Relaxed structures from a DFT study of CH3C(CH)(CH3)NH2 adsorbed on Rh(111)

They can include metastable forms and reference structures, such as a clean host or a free molecule. Learned potentials proposed many of the starting structures, and made any amorphous part.

A slab (C4H9NRh64), relaxed in rev-vdW-DF2 with the first 32 atoms held:
78
Lattice="10.7803 0 0 -5.3901 9.336 0 0 0 25" pbc="T T F"
Rh 0 1.556 6
Rh 2.695 1.556 6
Rh 5.39 1.556 6
Rh 8.085 1.556 6
Rh -1.347 3.89 6
Rh 1.347 3.89 6
Rh 4.043 3.89 6
Rh 6.738 3.89 6
Rh -2.695 6.224 6
Rh 0 6.224 6
Rh 2.695 6.224 6
Rh 5.39 6.224 6
Rh -4.043 8.558 6
Rh -1.348 8.558 6
Rh 1.348 8.558 6
Rh 4.043 8.558 6
Rh 1.347 0.778 8.2
Rh 4.043 0.778 8.2
Rh 6.738 0.778 8.2
Rh 9.433 0.778 8.2
Rh 0 3.112 8.2
Rh 2.695 3.112 8.2
Rh 5.39 3.112 8.2
Rh 8.085 3.112 8.2
Rh -1.347 5.446 8.2
Rh 1.347 5.446 8.2
Rh 4.043 5.446 8.2
Rh 6.738 5.446 8.2
Rh -2.695 7.78 8.2
Rh 0 7.78 8.2
Rh 2.695 7.78 8.2
Rh 5.39 7.78 8.2
Rh 2.686 0.004 10.366
Rh 5.383 0 10.365
Rh 8.075 0.006 10.371
Rh 10.769 0.011 10.363
Rh -1.35 2.341 10.363
Rh 4.032 2.34 10.362
Rh 6.734 2.341 10.366
Rh 1.337 2.35 10.384
Rh -2.69 4.668 10.368
Rh -0.008 4.672 10.38
Rh 2.675 4.668 10.386
Rh 5.382 4.674 10.367
Rh -4.042 7.001 10.374
Rh -1.345 6.998 10.367
Rh 1.342 7.002 10.362
Rh 4.027 7.006 10.363
Rh 2.694 1.547 12.527
Rh -0.022 1.554 12.523
Rh 5.385 1.559 12.529
Rh 8.079 1.581 12.534
Rh 4.05 3.896 12.528
Rh 6.71 3.892 12.533
Rh 2.685 6.243 12.524
Rh 5.362 6.237 12.533
Rh -2.751 6.257 12.528
Rh -4.068 8.576 12.533
Rh -1.364 8.582 12.532
Rh 1.323 8.552 12.533
Rh 4.026 8.567 12.535
Rh -1.37 3.912 12.627
Rh 1.366 3.882 12.618
Rh -0.032 6.235 12.617
C -0.885 5.186 14.149
H -1.765 5.698 14.611
N 1.185 3.926 14.731
H 1.131 2.939 15.007
H 2.07 4.297 15.096
C 0.009 4.697 15.288
H 1.195 6.52 15.427
H -1.141 2.882 15.646
C 0.557 5.897 16.073
C -0.787 3.761 16.208
H -0.271 6.525 16.431
H -1.668 4.282 16.608
H 1.137 5.557 16.947
H -0.167 3.429 17.056

A slab (C4H9NRh64), relaxed in rev-vdW-DF2 with the first 32 atoms held:
78
Lattice="10.7803 0 0 -5.3901 9.336 0 0 0 25" pbc="T T F"
Rh 0 1.556 6
Rh 2.695 1.556 6
Rh 5.39 1.556 6
Rh 8.085 1.556 6
Rh -1.347 3.89 6
Rh 1.347 3.89 6
Rh 4.043 3.89 6
Rh 6.738 3.89 6
Rh -2.695 6.224 6
Rh 0 6.224 6
Rh 2.695 6.224 6
Rh 5.39 6.224 6
Rh -4.043 8.558 6
Rh -1.348 8.558 6
Rh 1.348 8.558 6
Rh 4.043 8.558 6
Rh 1.347 0.778 8.2
Rh 4.043 0.778 8.2
Rh 6.738 0.778 8.2
Rh 9.433 0.778 8.2
Rh 0 3.112 8.2
Rh 2.695 3.112 8.2
Rh 5.39 3.112 8.2
Rh 8.085 3.112 8.2
Rh -1.347 5.446 8.2
Rh 1.347 5.446 8.2
Rh 4.043 5.446 8.2
Rh 6.738 5.446 8.2
Rh -2.695 7.78 8.2
Rh 0 7.78 8.2
Rh 2.695 7.78 8.2
Rh 5.39 7.78 8.2
Rh 2.693 0.002 10.363
Rh 5.392 0.025 10.396
Rh 8.08 0.018 10.388
Rh 10.772 0.002 10.356
Rh 1.343 2.335 10.362
Rh 4.046 2.34 10.366
Rh 6.754 2.339 10.379
Rh 9.422 2.334 10.377
Rh -0.008 4.67 10.358
Rh 2.7 4.666 10.358
Rh 5.389 4.662 10.364
Rh 8.08 4.658 10.369
Rh -1.355 7.006 10.366
Rh 1.341 7.012 10.36
Rh 4.036 7.006 10.365
Rh 6.733 7 10.363
Rh 0.017 1.556 12.516
Rh 2.675 1.555 12.527
Rh -1.323 3.922 12.518
Rh 1.335 3.895 12.528
Rh 3.992 3.925 12.526
Rh -2.71 6.225 12.536
Rh -0.006 6.224 12.531
Rh 2.685 6.227 12.529
Rh 5.386 6.232 12.537
Rh -1.369 8.542 12.534
Rh 1.336 8.511 12.53
Rh 4.046 8.543 12.525
Rh -4.05 8.559 12.53
Rh 5.346 1.522 12.587
Rh 6.722 3.948 12.627
Rh 8.125 1.532 12.756
C 6.629 2.441 13.923
H 5.405 2.212 14.169
N 8.557 1.509 14.849
H 9.423 2.015 15.059
H 8.625 0.545 15.191
C 7.306 2.219 15.289
H 8.298 4.152 15.332
H 6.257 0.354 15.67
C 7.659 3.531 15.981
C 6.49 1.297 16.19
H 6.743 4.104 16.186
H 5.538 1.779 16.457
H 8.178 3.336 16.933
H 7.04 1.079 17.118
